Relaxed crystal structures

Al(SO4)(OH) (C2/c), relaxed in r2SCAN:
{"group": "C2/c", "cell": {"a": 7.116, "b": 7.055, "c": 7.015, "beta": 119.27}, "sites": [["Al", "4a", 0, 0, 0], ["H", "4e", 0, 0.2222, 0.25], ["S", "4e", 0, 0.6234, 0.25], ["O", "4e", 0, 0.0853, 0.25], ["O", "8f", 0.0021, 0.2562, 0.579], ["O", "8f", 0.1881, 0.502, 0.8457]]}

Fe(SO4)(OH) (C2/c), relaxed in r2SCAN:
{"group": "C2/c", "cell": {"a": 7.432, "b": 7.163, "c": 7.355, "beta": 119.71}, "sites": [["Fe", "4a", 0, 0, 0], ["H", "4e", 0, 0.2286, 0.25], ["S", "4e", 0, 0.6165, 0.25], ["O", "4e", 0, 0.0931, 0.25], ["O", "8f", -0.0024, 0.2651, 0.584], ["O", "8f", 0.1819, 0.5071, 0.84]]}

Fe(SO4)F (C2/c), relaxed in r2SCAN:
{"group": "C2/c", "cell": {"a": 7.339, "b": 7.087, "c": 7.367, "beta": 120.22}, "sites": [["Fe", "4a", 0, 0, 0], ["S", "4e", 0, 0.615, 0.25], ["F", "4e", 0, 0.0829, 0.25], ["O", "8f", -0.0071, 0.2669, 0.5812], ["O", "8f", 0.186, 0.5088, 0.8383]]}

TcO(SO4) (C2/c), relaxed in r2SCAN:
{"group": "C2/c", "cell": {"a": 7.404, "b": 7.185, "c": 7.299, "beta": 119.69}, "sites": [["Tc", "4a", 0, 0, 0], ["S", "4e", 0, 0.6124, 0.25], ["O", "4e", 0, 0.0624, 0.25], ["O", "8f", -0.0064, 0.2743, 0.577], ["O", "8f", 0.1808, 0.5124, 0.8379]]}

NaFeO(SO4) (C2/c), relaxed in r2SCAN:
{"group": "C2/c", "cell": {"a": 6.713, "b": 8.72, "c": 6.81, "beta": 113.31}, "sites": [["Fe", "4a", 0, 0, 0], ["Na", "4e", 0, 0.3253, 0.25], ["S", "4e", 0, 0.6731, 0.25], ["O", "4e", 0, 0.0678, 0.25], ["O", "8f", 0.1001, 0.2298, 0.6345], ["O", "8f", 0.1649, 0.4273, 0.9073]]}

AgFeO(SO4) (C2/c), relaxed in r2SCAN:
{"group": "C2/c", "cell": {"a": 6.88, "b": 8.77, "c": 6.94, "beta": 114.59}, "sites": [["Fe", "4a", 0, 0, 0], ["Ag", "4e", 0, 0.3234, 0.25], ["S", "4e", 0, 0.6759, 0.25], ["O", "4e", 0, 0.0659, 0.25], ["O", "8f", 0.0913, 0.2268, 0.6327], ["O", "8f", 0.1683, 0.4237, 0.9026]]}

LiFeO(SO4) (P-1), relaxed in r2SCAN:
{"group": "P-1", "cell": {"a": 5.193, "b": 5.491, "c": 6.833, "alpha": 105.32, "beta": 106.77, "gamma": 99}, "sites": [["Fe", "1a", 0, 0, 0], ["Fe", "1b", 0, 0, 0.5], ["S", "2i", 0.329, 0.6333, 0.2566], ["O", "2i", 0.0987, 0.9416, 0.7592], ["O", "2i", 0.6034, 0.762, 0.4246], ["O", "2i", 0.1119, 0.6394, 0.3591], ["O", "2i", 0.3324, 0.3603, 0.1534], ["O", "2i", 0.2694, 0.762, 0.0889], ["Li", "2i", 0.2609, 0.6573, 0.7666]]}

KFeO(SO4) (Cc), relaxed in r2SCAN:
{"group": "Cc", "cell": {"a": 7.233, "b": 10.332, "c": 6.562, "beta": 111}, "sites": [["Fe", "4a", 0.066, 0.0575, 0.034], ["K", "4a", 0.0067, 0.3399, 0.3082], ["S", "4a", 0.0126, 0.6793, 0.308], ["O", "4a", 0.0372, 0.036, 0.2931], ["O", "4a", 0.1346, 0.2534, 0.7081], ["O", "4a", -0.078, 0.2226, 0.9179], ["O", "4a", 0.1173, 0.4179, 0.9675], ["O", "4a", -0.1569, 0.3842, 0.6287]]}

TcO(SO4) (C2/c), relaxed in HSE06:
{"group": "C2/c", "cell": {"a": 7.332, "b": 7.405, "c": 7.274, "beta": 119.08}, "sites": [["Tc", "4a", 0, 0, 0], ["S", "4e", 0, 0.6251, 0.25], ["O", "4e", 0, 0.0614, 0.25], ["O", "8f", 0.0078, 0.2646, 0.5851], ["O", "8f", 0.1807, 0.495, 0.8462]]}

TcO(SO4)·H2O (P-1), relaxed in r2SCAN:
{"group": "P-1", "cell": {"a": 5.105, "b": 7.113, "c": 7.193, "alpha": 93.27, "beta": 112.55, "gamma": 104.18}, "sites": [["Tc", "1a", 0, 0, 0], ["Tc", "1b", 0, 0, 0.5], ["S", "2i", 0.6712, 0.2709, 0.1811], ["O", "2i", 0.0737, 0.9731, 0.2609], ["O", "2i", 0.7259, 0.1785, 0.0125], ["O", "2i", 0.7218, 0.1536, 0.3526], ["O", "2i", 0.8516, 0.4729, 0.2548], ["O", "2i", 0.3515, 0.2612, 0.0986], ["O", "2i", 0.3498, 0.2587, 0.6258], ["H", "2i", 0.2833, 0.3661, 0.6728], ["H", "2i", 0.5123, 0.2421, 0.7455]]}

TcO(SO4)·H2O (P-1), relaxed in r2SCAN:
{"group": "P-1", "cell": {"a": 4.913, "b": 7.035, "c": 7.282, "alpha": 95.57, "beta": 111.66, "gamma": 95.14}, "sites": [["Tc", "1a", 0, 0, 0], ["Tc", "1b", 0, 0, 0.5], ["S", "2i", 0.6258, 0.2793, 0.1805], ["O", "2i", 0.0902, 0.9407, 0.2671], ["O", "2i", 0.6986, 0.1693, 0.0217], ["O", "2i", 0.75, 0.1994, 0.3729], ["O", "2i", 0.7318, 0.4807, 0.2078], ["O", "2i", 0.2984, 0.2477, 0.1122], ["O", "2i", 0.3687, 0.2073, 0.6061], ["H", "2i", 0.3593, 0.3207, 0.6934], ["H", "2i", 0.5669, 0.1658, 0.6582]]}

Cr(SO4)(OH) (C2/c), relaxed in r2SCAN:
{"group": "C2/c", "cell": {"a": 7.29, "b": 7.14, "c": 7.301, "beta": 120.07}, "sites": [["Cr", "4a", 0, 0, 0], ["H", "4e", 0, 0.2298, 0.25], ["S", "4e", 0, 0.6199, 0.25], ["O", "4e", 0, 0.0942, 0.25], ["O", "8f", -0.0027, 0.2631, 0.5819], ["O", "8f", 0.1839, 0.5069, 0.8408]]}

TcO(SO4)·H2O (Cc), relaxed in r2SCAN:
{"group": "Cc", "cell": {"a": 4.979, "b": 13.54, "c": 7.26, "beta": 110.18}, "sites": [["Tc", "4a", 0, 0.0079, 0], ["S", "4a", 0.5728, 0.1455, 0.1565], ["O", "4a", 0.012, -0.0343, 0.2487], ["O", "4a", 0.6599, 0.0961, 0.0026], ["O", "4a", 0.7096, 0.1008, 0.3593], ["O", "4a", 0.6325, 0.2493, 0.1678], ["O", "4a", 0.2596, 0.1284, 0.1098], ["O", "4a", 0.3361, 0.0882, 0.5498], ["H", "4a", 0.2982, 0.1515, 0.6027], ["H", "4a", 0.4487, 0.0977, 0.4639]]}

VO(SO4) (P4/n), relaxed in r2SCAN:
{"group": "P4/n", "origin": 2, "cell": {"a": 6.146, "c": 4.093}, "sites": [["V", "2c", 0.25, 0.25, 0.2108], ["S", "2b", 0.25, 0.75, 0.5], ["O", "2c", 0.25, 0.25, 0.8224], ["O", "8g", 0.3093, 0.5635, 0.2927]]}

TcO(SO4) (Pna21), relaxed in r2SCAN:
{"group": "Pna2_1", "cell": {"a": 11.102, "b": 6.472, "c": 5.182}, "sites": [["Tc", "4a", 0.0562, 0.1638, 0.25], ["S", "4a", 0.1571, 0.4751, 0.7775], ["O", "4a", 0.0113, 0.0356, 0.9551], ["O", "4a", 0.1055, 0.3277, 0.5951], ["O", "4a", 0.1359, 0.408, 0.0471], ["O", "4a", 0.1063, 0.6847, 0.7426], ["O", "4a", 0.2876, 0.4895, 0.7321]]}

TcO(SO4) (Cmc21), relaxed in r2SCAN:
{"group": "Cmc2_1", "cell": {"a": 6.431, "b": 11.353, "c": 5.175}, "sites": [["Tc", "4a", 0, 0.1093, 0], ["S", "4a", 0, 0.3131, 0.4723], ["O", "4a", 0, 0.0223, 0.2937], ["O", "4a", 0, 0.2159, 0.6573], ["O", "4a", 0, 0.2684, 0.2035], ["O", "8b", 0.1806, 0.3915, 0.5095]]}
